Relaxed structures from a DFT study of interstitial N inside the layer in free-standing monolayer 2H-MoSe2

They can include metastable forms and reference structures, such as a clean host or a free molecule. Learned potentials proposed many of the starting structures, and made any amorphous part.

A slab (Mo36NSe72, charge +2, net moment 1 μB), relaxed in r2SCAN+rVV10:
109
Lattice="19.822 0 0 -9.911 17.1663 0 0 0 19" pbc="T T F"
Se 3.327 1.902 7.84
Se 6.613 1.91 7.837
Se 9.906 1.91 7.834
Se 13.193 1.902 7.835
Se 0.075 1.951 7.845
Se 16.446 1.951 7.842
Se -1.65 4.818 7.794
Se 1.659 4.792 7.839
Se 4.963 4.773 7.844
Se 8.26 4.768 7.837
Se 11.557 4.774 7.841
Se 14.862 4.793 7.836
Se -3.308 7.644 7.843
Se 0.007 7.643 7.843
Se 3.309 7.633 7.836
Se 6.608 7.63 7.838
Se 9.913 7.631 7.837
Se 13.212 7.635 7.836
Se -4.951 10.494 7.839
Se -1.651 10.494 7.837
Se 1.649 10.493 7.836
Se 4.956 10.485 7.835
Se 8.261 10.483 7.843
Se 11.565 10.486 7.837
Se -6.599 13.342 7.845
Se 3.296 13.341 7.84
Se 6.592 13.335 7.836
Se 9.93 13.336 7.839
Se -3.302 13.352 7.837
Se -0.002 13.351 7.835
Se 8.261 16.129 7.844
Se -8.217 16.19 7.797
Se -4.942 16.212 7.845
Se -1.652 16.209 7.837
Se 1.639 16.211 7.84
Se 4.916 16.189 7.792
Mo 6.619 0.006 9.5
Mo 9.901 0.006 9.497
N 18.17 0.955 9.501
Mo 1.713 2.897 9.502
Mo 4.968 2.86 9.501
Mo 8.26 2.861 9.499
Mo 11.552 2.86 9.497
Mo 14.806 2.897 9.498
Mo -1.651 2.99 9.5
Mo -3.287 5.73 9.499
Mo -0.014 5.73 9.501
Mo 3.309 5.734 9.501
Mo 6.616 5.727 9.499
Mo 9.905 5.727 9.498
Mo 13.211 5.734 9.498
Mo -1.651 8.592 9.5
Mo 1.663 8.591 9.499
Mo 4.956 8.584 9.499
Mo 8.261 8.575 9.499
Mo 11.565 8.584 9.499
Mo 14.858 8.591 9.5
Mo -3.299 11.448 9.5
Mo -0.003 11.447 9.498
Mo 3.304 11.433 9.497
Mo 6.601 11.435 9.498
Mo 9.919 11.435 9.5
Mo 13.216 11.433 9.501
Mo 8.26 14.236 9.5
Mo -8.245 14.316 9.502
Mo -4.948 14.302 9.501
Mo -1.651 14.301 9.499
Mo 1.646 14.302 9.497
Mo 4.943 14.315 9.497
Mo -9.801 17.104 9.502
Mo 6.497 17.104 9.499
Mo -6.609 17.151 9.503
Mo 3.306 17.15 9.496
Se 3.328 1.903 11.164
Se 6.615 1.91 11.163
Se 9.907 1.909 11.161
Se 13.192 1.901 11.159
Se 0.073 1.952 11.159
Se 16.444 1.951 11.155
Se -1.651 4.818 11.206
Se 1.659 4.794 11.163
Se 4.964 4.774 11.157
Se 8.261 4.768 11.16
Se 11.557 4.772 11.154
Se 14.861 4.792 11.16
Se -3.308 7.643 11.156
Se 0.007 7.644 11.156
Se 3.31 7.635 11.163
Se 6.608 7.631 11.161
Se 9.913 7.63 11.16
Se 13.211 7.634 11.163
Se -4.95 10.494 11.162
Se -1.65 10.494 11.162
Se 1.649 10.494 11.16
Se 4.955 10.486 11.162
Se 8.26 10.483 11.156
Se 11.565 10.485 11.164
Se -6.598 13.341 11.158
Se 3.296 13.341 11.153
Se 6.59 13.335 11.16
Se 9.928 13.335 11.163
Se -3.3 13.351 11.163
Se 0 13.352 11.16
Se 8.258 16.128 11.157
Se -8.218 16.19 11.208
Se -4.94 16.212 11.158
Se -1.65 16.209 11.16
Se 1.639 16.211 11.153
Se 4.914 16.189 11.203

A slab (Mo36NSe72, charge +1), relaxed in r2SCAN+rVV10:
109
Lattice="19.822 0 0 -9.911 17.1663 0 0 0 19" pbc="T T F"
Se 3.329 1.905 7.836
Se 6.618 1.91 7.839
Se 9.907 1.909 7.846
Se 13.192 1.904 7.848
Se 0.072 1.952 7.841
Se 16.445 1.951 7.848
Se -1.653 4.819 7.803
Se 1.66 4.793 7.841
Se 4.962 4.773 7.844
Se 8.261 4.771 7.845
Se 14.858 4.789 7.849
Se 3.308 7.636 7.844
Se 6.609 7.629 7.844
Se 9.909 7.627 7.845
Se 13.21 7.632 7.847
Se -4.954 10.488 7.844
Se -1.651 10.492 7.846
Se 1.651 10.491 7.847
Se 4.952 10.483 7.844
Se 8.258 10.483 7.845
Se 11.565 10.48 7.841
Se -6.598 13.34 7.841
Se -3.298 13.348 7.841
Se -0.001 13.349 7.846
Se 3.295 13.343 7.85
Se 6.59 13.333 7.839
Se 9.926 13.331 7.835
Se 8.261 16.131 7.84
Se -8.215 16.187 7.791
Se -4.942 16.209 7.841
Se -1.649 16.211 7.843
Se 4.913 16.189 7.803
Se 11.559 4.771 7.852
Se -3.308 7.638 7.852
Se 0.003 7.64 7.851
Se 1.642 16.211 7.851
Mo 6.615 0.003 9.499
Mo 9.905 0.003 9.505
N 18.176 0.953 9.499
Mo 1.71 2.894 9.498
Mo 4.97 2.86 9.498
Mo 8.26 2.864 9.503
Mo 11.551 2.859 9.509
Mo 14.811 2.893 9.51
Mo -1.65 2.986 9.504
Mo -3.292 5.728 9.509
Mo -0.011 5.728 9.505
Mo 3.31 5.734 9.502
Mo 6.612 5.724 9.503
Mo 9.908 5.724 9.506
Mo 13.209 5.733 9.51
Mo -1.652 8.59 9.507
Mo 1.658 8.587 9.506
Mo 4.958 8.582 9.504
Mo 8.259 8.579 9.503
Mo 11.56 8.581 9.505
Mo 14.86 8.586 9.507
Mo -3.303 11.444 9.503
Mo 0 11.444 9.506
Mo 3.304 11.437 9.506
Mo 6.6 11.434 9.502
Mo 9.919 11.433 9.499
Mo 13.214 11.436 9.5
Mo 8.26 14.24 9.497
Mo -8.247 14.312 9.495
Mo -4.949 14.3 9.497
Mo -1.652 14.304 9.503
Mo 1.646 14.302 9.506
Mo 4.945 14.312 9.504
Mo -9.797 17.103 9.496
Mo 6.503 17.104 9.501
Mo -6.607 17.152 9.494
Mo 3.305 17.153 9.508
Se 0.076 1.948 11.157
Se 3.329 1.902 11.157
Se 6.613 1.908 11.16
Se 9.902 1.908 11.166
Se 13.192 1.902 11.17
Se 16.45 1.947 11.162
Se -1.65 4.816 11.209
Se 1.663 4.788 11.163
Se 4.962 4.77 11.157
Se 8.258 4.77 11.163
Se 11.556 4.771 11.165
Se 14.858 4.789 11.171
Se -3.308 7.64 11.164
Se 0.004 7.639 11.162
Se 3.31 7.634 11.165
Se 6.61 7.628 11.163
Se 9.908 7.629 11.164
Se 13.208 7.636 11.168
Se -4.956 10.493 11.163
Se -1.653 10.494 11.165
Se 1.651 10.491 11.166
Se 4.955 10.484 11.164
Se 8.26 10.485 11.158
Se 11.564 10.485 11.162
Se -6.601 13.344 11.153
Se 3.298 13.344 11.161
Se 6.596 13.334 11.162
Se 9.927 13.334 11.157
Se -3.303 13.351 11.161
Se -0.004 13.351 11.165
Se 8.264 16.127 11.155
Se -8.213 16.186 11.198
Se -4.945 16.21 11.152
Se -1.654 16.212 11.162
Se 1.641 16.21 11.163
Se 4.918 16.189 11.205

A slab (Mo36NSe72, charge +1, net moment 2 μB), relaxed in r2SCAN+rVV10:
109
Lattice="19.822 0 0 -9.911 17.1663 0 0 0 19" pbc="T T F"
Se 0.084 1.943 7.799
Se 3.329 1.894 7.847
Se 6.616 1.906 7.838
Se 9.898 1.91 7.84
Se 13.174 1.913 7.84
Se 16.41 1.97 7.808
Se -1.66 4.783 7.815
Se 1.655 4.776 7.847
Se 4.957 4.769 7.843
Se 8.253 4.773 7.84
Se 11.546 4.779 7.839
Se 14.841 4.798 7.841
Se -3.305 7.632 7.842
Se 0.001 7.627 7.844
Se 3.307 7.632 7.84
Se 6.606 7.631 7.841
Se 9.905 7.634 7.841
Se 13.207 7.639 7.84
Se -4.947 10.485 7.841
Se -1.645 10.486 7.841
Se 1.656 10.488 7.841
Se 4.955 10.489 7.84
Se 8.26 10.492 7.843
Se 11.569 10.486 7.838
Se -6.584 13.335 7.843
Se -3.289 13.343 7.839
Se 0.006 13.347 7.841
Se 6.601 13.349 7.849
Se 9.934 13.341 7.849
Se 3.304 13.351 7.843
Se 8.271 16.125 7.794
Se -8.192 16.176 7.79
Se -4.927 16.201 7.842
Se -1.643 16.208 7.84
Se 1.647 16.211 7.841
Se 4.935 16.213 7.815
Mo 6.624 0 9.5
Mo 9.911 0.002 9.5
Mo 13.209 -0.002 9.5
N 18.269 0.886 9.5
Mo -1.678 2.92 9.5
Mo 1.677 2.86 9.5
Mo 4.97 2.856 9.5
Mo 8.254 2.865 9.5
Mo 11.538 2.872 9.5
Mo 14.804 2.896 9.5
Mo -3.304 5.724 9.5
Mo -0.017 5.716 9.5
Mo 3.306 5.729 9.5
Mo 6.606 5.726 9.5
Mo 9.901 5.729 9.5
Mo 13.193 5.739 9.5
Mo -1.65 8.581 9.5
Mo 1.656 8.581 9.5
Mo 4.957 8.584 9.5
Mo 8.256 8.585 9.5
Mo 11.557 8.587 9.5
Mo 14.865 8.582 9.5
Mo -6.599 11.431 9.5
Mo -3.295 11.439 9.5
Mo 0.006 11.44 9.5
Mo 3.307 11.442 9.5
Mo 6.603 11.441 9.5
Mo 9.923 11.437 9.5
Mo -8.227 14.307 9.5
Mo -4.935 14.294 9.5
Mo -1.643 14.3 9.5
Mo 1.653 14.305 9.5
Mo 4.949 14.324 9.5
Mo 8.271 14.294 9.5
Mo -9.765 17.083 9.5
Mo -6.59 17.14 9.5
Mo 6.538 17.159 9.5
Se 0.084 1.943 11.201
Se 3.329 1.894 11.153
Se 6.615 1.906 11.162
Se 9.898 1.91 11.16
Se 13.174 1.913 11.16
Se 16.41 1.97 11.192
Se -1.66 4.783 11.185
Se 1.655 4.776 11.153
Se 4.957 4.768 11.157
Se 8.253 4.773 11.16
Se 11.546 4.779 11.161
Se 14.841 4.799 11.16
Se -3.305 7.632 11.158
Se 0.001 7.627 11.156
Se 3.307 7.632 11.16
Se 6.606 7.631 11.16
Se 9.904 7.634 11.16
Se 13.206 7.64 11.161
Se -4.947 10.485 11.159
Se -1.645 10.486 11.159
Se 1.656 10.488 11.159
Se 4.955 10.489 11.16
Se 8.26 10.492 11.157
Se 11.569 10.486 11.162
Se -6.583 13.335 11.157
Se -3.289 13.343 11.161
Se 0.006 13.347 11.159
Se 6.601 13.349 11.151
Se 9.934 13.341 11.151
Se 3.304 13.351 11.157
Se 8.271 16.126 11.206
Se -8.192 16.176 11.21
Se -4.927 16.201 11.157
Se -1.643 16.208 11.16
Se 1.646 16.211 11.159
Se 4.935 16.213 11.186

A slab (Mo36NSe72, net moment 1 μB), relaxed in r2SCAN+rVV10:
109
Lattice="19.822 0 0 -9.911 17.1663 0 0 0 19" pbc="T T F"
Se 3.33 1.903 7.845
Se 6.616 1.905 7.841
Se 9.903 1.905 7.839
Se 13.19 1.903 7.842
Se 0.095 1.96 7.816
Se 16.426 1.961 7.814
Se -1.651 4.804 7.803
Se 1.663 4.791 7.843
Se 4.961 4.77 7.845
Se 8.26 4.769 7.842
Se 11.558 4.771 7.843
Se 14.857 4.792 7.842
Se -3.304 7.64 7.843
Se 0.002 7.64 7.842
Se 3.307 7.637 7.839
Se 6.609 7.628 7.842
Se 9.911 7.629 7.843
Se 13.213 7.638 7.839
Se -4.952 10.493 7.842
Se -1.651 10.495 7.84
Se 1.649 10.492 7.84
Se 4.951 10.484 7.839
Se 8.261 10.485 7.845
Se 11.569 10.485 7.841
Se -6.598 13.345 7.846
Se -3.3 13.349 7.841
Se -0.003 13.349 7.84
Se 3.296 13.345 7.843
Se 6.593 13.331 7.844
Se 9.928 13.331 7.846
Se 8.26 16.104 7.816
Se -8.227 16.193 7.807
Se -4.945 16.208 7.846
Se -1.652 16.209 7.842
Se 1.642 16.208 7.843
Se 4.925 16.194 7.805
Mo 6.615 0 9.501
Mo 9.905 -0.001 9.5
N 18.171 0.954 9.499
Mo 1.706 2.892 9.5
Mo 4.974 2.859 9.501
Mo 8.26 2.861 9.5
Mo 11.546 2.859 9.499
Mo 14.813 2.892 9.498
Mo -1.651 2.962 9.499
Mo -3.291 5.732 9.498
Mo -0.011 5.732 9.499
Mo 3.311 5.738 9.5
Mo 6.611 5.723 9.5
Mo 9.909 5.723 9.5
Mo 13.208 5.738 9.499
Mo -4.958 8.589 9.5
Mo -1.651 8.592 9.499
Mo 1.656 8.589 9.499
Mo 4.957 8.583 9.5
Mo 8.26 8.58 9.501
Mo 11.563 8.583 9.501
Mo -6.603 11.438 9.502
Mo -3.301 11.445 9.5
Mo -0.001 11.445 9.499
Mo 3.301 11.438 9.499
Mo 6.598 11.43 9.5
Mo 9.922 11.43 9.501
Mo 8.26 14.243 9.501
Mo -8.243 14.31 9.502
Mo -4.946 14.3 9.502
Mo -1.651 14.303 9.5
Mo 1.644 14.3 9.499
Mo 4.941 14.31 9.499
Mo -9.823 17.115 9.501
Mo 6.521 17.116 9.499
Mo -6.604 17.15 9.502
Mo 3.302 17.15 9.498
Se 3.329 1.904 11.157
Se 6.616 1.905 11.161
Se 9.904 1.905 11.16
Se 13.19 1.903 11.154
Se 0.093 1.961 11.184
Se 16.425 1.961 11.182
Se -1.651 4.805 11.193
Se 1.661 4.792 11.155
Se 4.96 4.771 11.156
Se 8.26 4.769 11.158
Se 11.559 4.77 11.155
Se 14.858 4.792 11.154
Se -3.304 7.639 11.155
Se 0.002 7.64 11.155
Se 3.306 7.637 11.16
Se 6.609 7.629 11.158
Se 9.911 7.628 11.158
Se 13.213 7.637 11.16
Se -4.951 10.491 11.16
Se -1.65 10.494 11.159
Se 1.65 10.492 11.158
Se 4.95 10.484 11.16
Se 8.259 10.485 11.157
Se 11.569 10.484 11.162
Se -6.598 13.344 11.158
Se -3.299 13.349 11.161
Se -0.002 13.349 11.159
Se 3.296 13.345 11.155
Se 6.591 13.331 11.156
Se 9.927 13.331 11.157
Se 8.259 16.105 11.185
Se -8.227 16.194 11.197
Se -4.945 16.208 11.158
Se -1.65 16.209 11.16
Se 1.643 16.208 11.155
Se 4.925 16.194 11.193

A slab (Mo36NSe72, charge +1), relaxed in HSE06:
109
Lattice="19.6876 0 0 -9.8438 17.05 0 0 0 19" pbc="T T F"
Se 3.308 1.892 7.846
Se 6.574 1.896 7.847
Se 9.838 1.896 7.85
Se -1.641 4.791 7.806
Se 1.65 4.761 7.848
Se 3.287 7.586 7.849
Se -4.919 10.419 7.85
Se 4.919 10.412 7.85
Se 11.488 10.41 7.848
Se 6.547 13.242 7.849
Se 9.86 13.241 7.846
Se -3.275 13.258 7.848
Se -8.155 16.075 7.801
Se -1.638 16.101 7.849
Se 4.875 16.076 7.806
Se 0.069 1.936 7.856
Se 13.102 1.891 7.852
Se 16.339 1.934 7.86
Se 4.929 4.741 7.853
Se 8.205 4.739 7.851
Se 11.481 4.739 7.856
Se 14.758 4.759 7.852
Se -3.285 7.59 7.856
Se 0.004 7.591 7.856
Se 6.566 7.577 7.851
Se 9.843 7.576 7.851
Se 13.121 7.583 7.85
Se -1.639 10.423 7.851
Se 1.64 10.421 7.852
Se 8.203 10.413 7.853
Se -6.551 13.25 7.851
Se -0.002 13.259 7.851
Se 3.272 13.252 7.856
Se 8.204 16.024 7.856
Se -4.906 16.099 7.851
Se 1.629 16.1 7.856
Mo 6.571 0.004 9.5
Mo 9.837 0.004 9.503
N 18.049 0.947 9.5
Mo 4.938 2.84 9.5
Mo 8.205 2.845 9.502
Mo 11.472 2.839 9.505
Mo 1.699 2.875 9.499
Mo 14.711 2.874 9.504
Mo -1.639 2.972 9.501
Mo -3.269 5.692 9.504
Mo -0.011 5.692 9.502
Mo 3.288 5.697 9.501
Mo 6.567 5.686 9.502
Mo 9.842 5.685 9.504
Mo 13.121 5.696 9.505
Mo -1.64 8.534 9.504
Mo 1.648 8.53 9.504
Mo 4.926 8.524 9.503
Mo 8.204 8.521 9.503
Mo 11.483 8.523 9.503
Mo 14.76 8.53 9.504
Mo -3.279 11.367 9.502
Mo 0 11.367 9.504
Mo 3.281 11.359 9.504
Mo 6.554 11.356 9.502
Mo 9.854 11.355 9.5
Mo 13.127 11.358 9.501
Mo 8.205 14.143 9.499
Mo -8.188 14.214 9.498
Mo -4.913 14.203 9.499
Mo -1.64 14.207 9.502
Mo 1.633 14.204 9.504
Mo 4.91 14.215 9.503
Mo -9.729 16.985 9.498
Mo -6.56 17.035 9.497
Mo 3.281 17.035 9.504
Mo 6.451 16.984 9.501
Se 0.072 1.934 11.143
Se 16.341 1.933 11.145
Se 4.928 4.739 11.149
Se -6.553 13.252 11.147
Se 8.206 16.024 11.142
Se -4.909 16.1 11.147
Se 3.307 1.89 11.151
Se 6.571 1.895 11.154
Se 9.836 1.896 11.157
Se 13.102 1.89 11.157
Se 8.204 4.738 11.155
Se 11.48 4.739 11.153
Se -1.639 4.789 11.199
Se 1.651 4.758 11.154
Se 14.758 4.758 11.157
Se -3.285 7.591 11.152
Se 0.005 7.59 11.151
Se 3.288 7.584 11.156
Se 6.566 7.577 11.155
Se 9.842 7.577 11.155
Se 13.12 7.585 11.158
Se -4.92 10.421 11.154
Se -1.64 10.424 11.156
Se 1.64 10.42 11.156
Se 4.921 10.412 11.157
Se 8.205 10.414 11.15
Se 11.488 10.413 11.155
Se 6.55 13.243 11.154
Se 9.861 13.243 11.151
Se -3.278 13.26 11.154
Se -0.004 13.259 11.156
Se 3.273 13.252 11.152
Se -8.154 16.075 11.194
Se -1.641 16.101 11.154
Se 1.628 16.1 11.152
Se 4.877 16.076 11.199

A slab (Mo36NSe72, net moment 1 μB), relaxed in HSE06:
109
Lattice="19.6876 0 0 -9.8438 17.05 0 0 0 19" pbc="T T F"
Se 0.09 1.946 7.83
Se 6.572 1.892 7.846
Se 9.836 1.892 7.846
Se 16.319 1.946 7.831
Se 8.204 4.737 7.849
Se -1.641 4.776 7.81
Se 3.285 7.586 7.846
Se 6.564 7.577 7.849
Se 9.843 7.577 7.849
Se 13.123 7.586 7.846
Se -4.918 10.421 7.848
Se -1.64 10.424 7.847
Se 1.638 10.421 7.848
Se 4.917 10.414 7.847
Se 11.491 10.413 7.847
Se -3.277 13.259 7.847
Se -0.003 13.259 7.847
Se 8.204 16.001 7.831
Se -8.168 16.082 7.81
Se -1.64 16.099 7.848
Se 4.888 16.083 7.811
Se 3.307 1.891 7.85
Se 13.101 1.891 7.852
Se 4.927 4.739 7.851
Se 11.481 4.738 7.852
Se 1.651 4.76 7.85
Se 14.757 4.76 7.852
Se -3.282 7.589 7.851
Se 0.002 7.588 7.852
Se 8.203 10.415 7.851
Se 6.547 13.242 7.851
Se 9.861 13.241 7.851
Se -6.553 13.254 7.851
Se 3.273 13.255 7.852
Se -4.911 16.098 7.851
Se 1.631 16.099 7.851
Mo 6.57 0 9.5
Mo 9.837 0 9.5
N 18.048 0.948 9.501
Mo 4.94 2.839 9.499
Mo 8.204 2.842 9.5
Mo 11.468 2.839 9.5
Mo 1.696 2.873 9.5
Mo 14.713 2.873 9.501
Mo -1.639 2.95 9.501
Mo -3.268 5.695 9.5
Mo -0.012 5.694 9.5
Mo 3.289 5.7 9.499
Mo 6.566 5.685 9.5
Mo 9.842 5.685 9.5
Mo 13.119 5.7 9.5
Mo -4.925 8.531 9.5
Mo -1.64 8.535 9.5
Mo 1.645 8.531 9.5
Mo 4.923 8.525 9.5
Mo 8.204 8.522 9.5
Mo 11.485 8.525 9.5
Mo -6.558 11.36 9.5
Mo -3.278 11.368 9.5
Mo -0.002 11.368 9.5
Mo 3.279 11.36 9.5
Mo 6.552 11.353 9.5
Mo 9.855 11.353 9.5
Mo 8.205 14.146 9.5
Mo -8.186 14.213 9.5
Mo -4.913 14.203 9.5
Mo -1.64 14.206 9.5
Mo 1.632 14.203 9.5
Mo 4.907 14.214 9.501
Mo -9.749 16.997 9.5
Mo -6.559 17.034 9.5
Mo 3.279 17.034 9.5
Mo 6.47 16.996 9.5
Se 3.307 1.891 11.149
Se 13.1 1.891 11.149
Se 4.927 4.738 11.148
Se 11.481 4.738 11.148
Se 1.651 4.76 11.149
Se 14.757 4.76 11.149
Se -3.282 7.59 11.149
Se 0.002 7.589 11.148
Se 8.204 10.415 11.148
Se 6.548 13.242 11.149
Se 9.861 13.241 11.148
Se -6.553 13.254 11.149
Se 3.273 13.254 11.149
Se -4.911 16.098 11.148
Se 1.631 16.098 11.149
Se 0.092 1.947 11.17
Se 6.572 1.893 11.153
Se 9.836 1.892 11.153
Se 16.319 1.945 11.169
Se 8.204 4.737 11.15
Se -1.641 4.777 11.19
Se 3.285 7.586 11.153
Se 6.564 7.577 11.15
Se 9.844 7.577 11.151
Se 13.123 7.586 11.153
Se -4.918 10.421 11.152
Se -1.64 10.424 11.152
Se 1.638 10.421 11.152
Se 4.917 10.413 11.153
Se 11.491 10.413 11.153
Se -3.277 13.259 11.152
Se -0.003 13.259 11.153
Se 8.204 16 11.169
Se -8.167 16.082 11.19
Se -1.64 16.099 11.152
Se 4.888 16.083 11.19

A slab (Mo36NSe72, charge -1), relaxed in r2SCAN+rVV10:
109
Lattice="19.822 0 0 -9.911 17.1663 0 0 0 19" pbc="T T F"
Se 3.333 1.903 7.847
Se 6.617 1.901 7.841
Se 9.902 1.901 7.842
Se 13.187 1.903 7.848
Se 0.134 1.984 7.78
Se 16.385 1.984 7.781
Se -1.652 4.785 7.82
Se 1.664 4.795 7.848
Se 4.961 4.771 7.846
Se 8.26 4.768 7.846
Se 11.558 4.771 7.846
Se 14.856 4.795 7.848
Se -3.302 7.638 7.844
Se -0.001 7.638 7.845
Se 3.304 7.64 7.842
Se 6.608 7.629 7.846
Se 9.912 7.629 7.846
Se 13.216 7.64 7.842
Se -4.95 10.493 7.843
Se -1.651 10.494 7.842
Se 1.648 10.493 7.843
Se 4.947 10.485 7.842
Se 8.26 10.484 7.846
Se 11.573 10.485 7.841
Se -6.598 13.347 7.844
Se -3.3 13.349 7.842
Se -0.003 13.349 7.842
Se 3.296 13.348 7.844
Se 6.59 13.328 7.847
Se 9.93 13.328 7.848
Se 8.26 16.057 7.779
Se -8.245 16.203 7.82
Se -4.948 16.207 7.844
Se -1.651 16.206 7.843
Se 1.646 16.207 7.844
Se 4.942 16.204 7.821
N 18.171 0.955 9.497
Mo -1.651 2.899 9.5
Mo 1.712 2.895 9.501
Mo 4.979 2.859 9.502
Mo 8.26 2.858 9.502
Mo 11.54 2.859 9.502
Mo 14.807 2.895 9.502
Mo -3.291 5.734 9.501
Mo -0.011 5.734 9.501
Mo 3.314 5.743 9.502
Mo 6.611 5.723 9.502
Mo 9.909 5.723 9.502
Mo 13.205 5.743 9.502
Mo -4.955 8.59 9.502
Mo -1.651 8.592 9.501
Mo 1.652 8.59 9.502
Mo 4.954 8.584 9.502
Mo 8.26 8.58 9.502
Mo 11.566 8.584 9.502
Mo -6.6 11.44 9.501
Mo -3.3 11.446 9.501
Mo -0.002 11.445 9.501
Mo 3.298 11.44 9.502
Mo 6.595 11.424 9.502
Mo 9.925 11.424 9.502
Mo 8.26 14.236 9.502
Mo -8.241 14.308 9.501
Mo -4.946 14.3 9.501
Mo -1.651 14.301 9.501
Mo 1.644 14.3 9.501
Mo 4.939 14.308 9.501
Mo -9.878 17.147 9.499
Mo -6.602 17.149 9.501
Mo 3.299 17.149 9.501
Mo 6.578 17.148 9.5
Mo -3.297 17.162 9.501
Mo -0.006 17.162 9.502
Se 3.333 1.902 11.155
Se 6.617 1.901 11.162
Se 9.902 1.901 11.162
Se 13.187 1.902 11.156
Se 0.132 1.982 11.22
Se 16.387 1.983 11.221
Se -1.651 4.784 11.181
Se 1.663 4.795 11.156
Se 4.961 4.77 11.158
Se 8.26 4.767 11.159
Se 11.559 4.771 11.158
Se 14.856 4.795 11.156
Se -3.302 7.638 11.159
Se -0.001 7.637 11.158
Se 3.304 7.64 11.162
Se 6.608 7.629 11.159
Se 9.912 7.629 11.158
Se 13.216 7.64 11.162
Se -4.95 10.493 11.16
Se -1.651 10.494 11.161
Se 1.647 10.493 11.16
Se 4.946 10.485 11.162
Se 8.26 10.484 11.158
Se 11.573 10.485 11.162
Se -6.598 13.348 11.158
Se -3.3 13.349 11.16
Se -0.003 13.349 11.16
Se 3.296 13.348 11.159
Se 6.59 13.329 11.155
Se 9.93 13.328 11.155
Se 8.26 16.06 11.221
Se -8.245 16.204 11.18
Se -4.949 16.207 11.158
Se -1.651 16.206 11.16
Se 1.646 16.206 11.158
Se 4.943 16.204 11.18

A slab (Mo36NSe72, charge -1, net moment 2 μB), relaxed in r2SCAN+rVV10:
109
Lattice="19.822 0 0 -9.911 17.1663 0 0 0 19" pbc="T T F"
Se 3.328 1.902 7.848
Se 6.615 1.905 7.843
Se 9.905 1.905 7.844
Se 13.191 1.902 7.847
Se 0.097 1.958 7.817
Se 16.424 1.958 7.82
Se -1.651 4.8 7.807
Se 1.662 4.794 7.844
Se 4.96 4.772 7.845
Se 8.259 4.768 7.845
Se 11.559 4.772 7.844
Se 14.857 4.794 7.844
Se -3.304 7.637 7.847
Se 0.002 7.639 7.847
Se 3.307 7.637 7.842
Se 6.609 7.629 7.845
Se 9.911 7.629 7.845
Se 13.212 7.636 7.843
Se -4.953 10.493 7.843
Se -1.652 10.492 7.843
Se 1.65 10.492 7.843
Se 4.95 10.485 7.841
Se 8.259 10.485 7.845
Se 11.569 10.485 7.84
Se -6.599 13.345 7.845
Se -3.3 13.349 7.844
Se -0.003 13.349 7.844
Se 3.295 13.344 7.846
Se 6.591 13.331 7.847
Se 9.929 13.332 7.848
Se 8.262 16.101 7.812
Se -8.229 16.195 7.802
Se -4.947 16.208 7.845
Se -1.652 16.209 7.844
Se 1.644 16.208 7.846
Se 4.927 16.195 7.805
N 18.173 0.95 9.5
Mo 1.706 2.899 9.5
Mo 4.974 2.865 9.5
Mo 8.258 2.861 9.5
Mo 11.548 2.866 9.5
Mo 14.809 2.901 9.5
Mo -1.646 2.959 9.5
Mo -3.291 5.728 9.5
Mo -0.011 5.727 9.5
Mo 3.311 5.737 9.5
Mo 6.609 5.721 9.5
Mo 9.91 5.722 9.5
Mo 13.207 5.735 9.5
Mo -4.957 8.591 9.5
Mo -1.652 8.591 9.5
Mo 1.657 8.59 9.5
Mo 4.955 8.585 9.5
Mo 8.26 8.583 9.5
Mo 11.563 8.587 9.5
Mo -6.605 11.438 9.5
Mo -3.301 11.441 9.5
Mo -0.002 11.442 9.5
Mo 3.302 11.435 9.5
Mo 6.597 11.427 9.5
Mo 9.921 11.425 9.5
Mo 8.258 14.244 9.5
Mo -8.241 14.319 9.5
Mo -4.948 14.302 9.5
Mo -1.651 14.305 9.5
Mo 1.644 14.302 9.5
Mo 4.942 14.316 9.5
Mo -9.825 17.11 9.5
Mo -6.609 17.144 9.5
Mo 3.304 17.146 9.5
Mo 6.528 17.105 9.5
Mo -3.299 17.164 9.5
Mo -0.005 17.161 9.5
Se 3.328 1.902 11.153
Se 6.615 1.905 11.158
Se 9.905 1.905 11.156
Se 13.191 1.902 11.154
Se 0.097 1.958 11.184
Se 16.424 1.958 11.181
Se -1.651 4.8 11.194
Se 1.662 4.794 11.157
Se 4.96 4.772 11.156
Se 8.259 4.768 11.155
Se 11.559 4.772 11.156
Se 14.857 4.794 11.157
Se -3.304 7.638 11.154
Se 0.002 7.639 11.154
Se 3.307 7.637 11.159
Se 6.609 7.629 11.155
Se 9.911 7.629 11.155
Se 13.212 7.637 11.157
Se -4.953 10.493 11.157
Se -1.652 10.492 11.158
Se 1.65 10.492 11.157
Se 4.95 10.485 11.16
Se 8.259 10.485 11.155
Se 11.569 10.485 11.16
Se -6.599 13.345 11.155
Se -3.3 13.349 11.156
Se -0.003 13.349 11.157
Se 3.295 13.344 11.154
Se 6.591 13.331 11.153
Se 9.929 13.333 11.152
Se 8.262 16.101 11.189
Se -8.229 16.195 11.198
Se -4.947 16.208 11.155
Se -1.652 16.209 11.157
Se 1.644 16.208 11.155
Se 4.927 16.194 11.195
